Relaxed surfaces of Y3N5 (P4/mmm)

Miller indices refer to the conventional cell with roughly a = 3.4 Å, c = 11.2 Å. A slab's termination, or an adsorbate's site, needn't be the most stable one. Unless it was free, the lattice is the bulk crystal's, which may come from another functional.

A (001) slab (5 N and 3 Y atoms), relaxed in r2SCAN with the first 4 atoms held:
8
Lattice="3.4051 0 0 0 3.4051 0 0 0 23.9259" pbc="T T F"
Y 0 0 11.409
N 1.703 1.703 11.465
N 0 0 13.842
Y 1.703 1.703 13.842
N 0 0 7.645
N 0 0 8.742
N 1.703 1.703 16.211
Y 0 0 16.251

A (110) slab (25 N and 15 Y atoms), relaxed in r2SCAN:
40
Lattice="4.8156 0 0 0 11.2826 0 0 0 24.9311" pbc="T T F"
N 2.408 5.091 7.483
N 2.408 6.192 7.483
Y 0 0 7.662
N 2.408 0 7.701
Y 2.408 2.34 7.735
Y 2.408 8.942 7.735
N 0 2.3 7.775
N 0 8.983 7.775
N 0 0 10.049
N 2.408 2.375 10.023
N 0 5.09 10.036
N 0 6.193 10.036
N 2.408 8.907 10.023
Y 2.408 0 10.08
Y 0 2.439 10.051
Y 0 8.843 10.051
Y 0 0 12.466
N 2.408 0 12.466
N 0 2.378 12.466
Y 2.408 2.445 12.466
N 2.408 5.09 12.466
N 2.408 6.193 12.466
Y 2.408 8.838 12.466
N 0 8.904 12.466
N 0 0 14.882
Y 2.408 0 14.851
Y 0 2.439 14.88
N 2.408 2.375 14.908
N 0 5.09 14.895
N 0 6.193 14.895
Y 0 8.843 14.88
N 2.408 8.907 14.908
N 2.408 0 17.23
N 0 2.3 17.156
Y 2.408 2.34 17.196
Y 2.408 8.942 17.196
N 0 8.983 17.156
Y 0 0 17.269
N 2.408 5.091 17.448
N 2.408 6.192 17.448

A (111) slab (25 N and 15 Y atoms), relaxed in r2SCAN with the first 14 atoms held:
40
Lattice="4.8156 0 0 2.4078 11.5366 0 0 0 26.5193" pbc="T T F"
N 2.408 10.532 11.297
Y 4.816 10.532 11.297
N 2.408 1.32 11.793
Y 4.816 1.375 11.805
N 4.816 3.973 12.36
N 4.816 5.051 12.59
Y 4.816 7.649 13.144
N 2.408 7.704 13.156
Y 2.408 10.029 13.652
N 4.816 10.029 13.652
N 4.816 0.817 14.148
Y 2.408 0.872 14.16
N 2.408 3.47 14.714
N 2.408 4.548 14.944
N 4.816 5.207 7.174
N 4.816 6.256 7.494
Y 4.816 8.745 8.531
N 2.408 8.774 8.579
Y 2.408 11.044 8.952
N 4.816 11.042 8.989
Y 2.408 1.782 9.528
N 4.816 1.731 9.552
N 2.408 4.471 9.829
N 2.408 5.532 10.128
Y 2.408 8.148 10.778
N 4.816 8.223 10.755
Y 2.408 7.139 15.499
N 4.816 7.192 15.541
N 2.408 9.517 16.015
Y 4.816 9.532 15.979
N 2.408 0.29 16.546
Y 4.816 0.375 16.534
N 4.816 3.003 17.15
N 4.816 4.067 17.438
Y 4.816 6.743 17.781
N 2.408 6.792 17.755
Y 2.408 9.014 18.344
N 4.816 9.035 18.311
N 2.408 11.284 18.724
Y 4.816 11.284 18.771

A (112) slab (25 N and 15 Y atoms), relaxed in r2SCAN:
40
Lattice="4.8156 0 0 0 12.2673 0 0 0 26.0685" pbc="T T F"
Y 0 8.325 7.765
N 2.408 8.315 7.812
N 2.408 3.905 8.029
N 2.408 4.836 8.609
N 0 10.423 8.683
Y 2.408 10.453 8.656
N 2.408 0.237 9.696
Y 0 0.286 9.68
Y 2.408 7.248 9.824
N 0 7.321 9.833
N 0 2.817 10.498
N 2.408 9.475 10.829
Y 0 9.457 10.866
N 0 3.821 10.956
N 0 11.651 11.777
Y 2.408 11.69 11.834
Y 0 6.255 12.025
N 2.408 6.319 12.059
N 2.408 1.836 12.843
N 0 8.487 13.034
Y 2.408 8.487 13.034
N 2.408 2.87 13.226
Y 0 10.718 14.044
N 2.408 10.654 14.01
Y 2.408 5.283 14.234
N 0 5.322 14.292
N 0 0.885 15.113
Y 0 7.516 15.203
N 2.408 7.498 15.24
N 0 1.889 15.57
N 0 9.652 16.236
Y 2.408 9.725 16.245
Y 0 4.42 16.389
N 2.408 4.469 16.372
Y 2.408 6.52 17.412
N 0 6.55 17.385
N 2.408 12.137 17.459
N 2.408 0.801 18.039
Y 0 8.648 18.304
N 2.408 8.658 18.257

A (113) slab (30 N and 18 Y atoms), relaxed in r2SCAN with the first 22 atoms held:
48
Lattice="4.8156 0 0 2.4078 13.3967 0 0 0 28.0632" pbc="T T F"
N 2.408 0.392 11.707
N 2.408 4.904 11.736
Y 4.816 4.856 11.706
N 2.408 1.32 12.301
N 4.816 10.206 12.272
Y 2.408 10.253 12.302
Y 2.408 6.906 13.018
N 4.816 6.906 13.018
Y 2.408 3.558 13.733
N 2.408 12.491 13.734
N 4.816 3.605 13.764
N 4.816 0.022 14.329
N 2.408 8.907 14.299
Y 4.816 8.955 14.33
N 2.408 5.607 15.045
Y 4.816 5.607 15.045
N 2.408 2.307 15.792
Y 4.816 2.26 15.761
N 4.816 11.192 15.762
N 4.816 7.609 16.327
Y 2.408 7.657 16.358
N 4.816 12.121 16.357
N 2.408 7.535 7.836
Y 4.816 7.541 7.787
Y 2.408 9.527 8.974
N 4.816 9.497 9.016
N 4.816 1.838 9.416
Y 2.408 6.198 9.675
N 4.816 6.25 9.672
N 4.816 2.682 10.117
N 2.408 11.389 10.334
Y 4.816 11.439 10.33
N 2.408 8.207 10.974
Y 4.816 8.194 11.017
Y 2.408 4.322 17.044
N 4.816 4.293 17.078
Y 2.408 1.071 17.731
N 4.816 1.121 17.732
N 2.408 9.859 17.89
N 2.408 6.263 18.397
Y 4.816 6.337 18.408
N 2.408 10.725 18.565
N 2.408 3.018 19.047
Y 4.816 2.989 19.077
N 4.816 8.491 20.015
N 4.816 4.975 20.232
Y 2.408 4.958 20.278
N 4.816 9.324 20.729

A (113) slab (30 N and 18 Y atoms), relaxed in r2SCAN with the first 24 atoms held:
48
Lattice="4.8156 0 0 2.4078 13.3967 0 0 0 30.09" pbc="T T F"
N 2.408 1.32 12.301
N 4.816 10.206 12.272
Y 2.408 10.253 12.302
Y 2.408 6.906 13.018
N 4.816 6.906 13.018
Y 2.408 3.558 13.733
N 2.408 12.491 13.734
N 4.816 3.605 13.764
N 4.816 0.022 14.329
N 2.408 8.907 14.299
Y 4.816 8.955 14.33
N 2.408 5.607 15.045
Y 4.816 5.607 15.045
N 2.408 2.307 15.792
Y 4.816 2.26 15.761
N 4.816 11.192 15.762
N 4.816 7.609 16.327
Y 2.408 7.657 16.358
N 4.816 12.121 16.357
Y 2.408 4.309 17.073
N 4.816 4.309 17.073
Y 2.408 0.961 17.789
N 4.816 1.009 17.819
N 2.408 9.894 17.79
N 2.408 7.518 7.842
Y 4.816 7.525 7.792
Y 2.408 9.517 8.972
N 4.816 9.487 9.014
Y 2.408 6.186 9.682
N 4.816 6.238 9.685
N 2.408 11.381 10.328
Y 4.816 11.435 10.324
N 2.408 8.203 10.976
Y 4.816 8.196 11.015
N 2.408 0.419 11.667
Y 4.816 4.873 11.723
N 2.408 4.897 11.754
N 2.408 6.255 18.415
Y 4.816 6.324 18.411
N 2.408 10.752 18.476
Y 4.816 2.946 19.088
N 2.408 2.962 19.05
N 4.816 8.447 20.059
N 4.816 4.942 20.232
Y 2.408 4.943 20.292
N 4.816 9.257 20.799
N 2.408 6.721 22.308
N 2.408 7.564 23.009
